Relaxed crystal structures

Li2GaBO4 (I-4), relaxed in r2SCAN:
{"group": "I-4", "cell": {"a": 4.344, "c": 7.531}, "sites": [["Li", "2a", 0, 0, 0], ["Li", "2c", 0, 0.5, 0.25], ["Ga", "2b", 0, 0, 0.5], ["B", "2d", 0, 0.5, 0.75], ["O", "8g", 0.1928, 0.2912, 0.6391]]}

Cu2GaBO4 (I-4), relaxed in HSEsol:
{"group": "I-4", "cell": {"a": 4.427, "c": 7.781}, "sites": [["Cu", "2a", 0, 0, 0], ["Cu", "2c", 0, 0.5, 0.25], ["Ga", "2b", 0, 0, 0.5], ["B", "2d", 0, 0.5, 0.75], ["O", "8g", 0.1695, 0.2862, 0.6415]]}

Ag2BeSiO4 (I-4), relaxed in r2SCAN:
{"group": "I-4", "cell": {"a": 4.866, "c": 7.502}, "sites": [["Ag", "2a", 0, 0, 0], ["Ag", "2c", 0, 0.5, 0.25], ["Be", "2b", 0, 0, 0.5], ["Si", "2d", 0, 0.5, 0.75], ["O", "8g", 0.1174, 0.2508, 0.625]]}
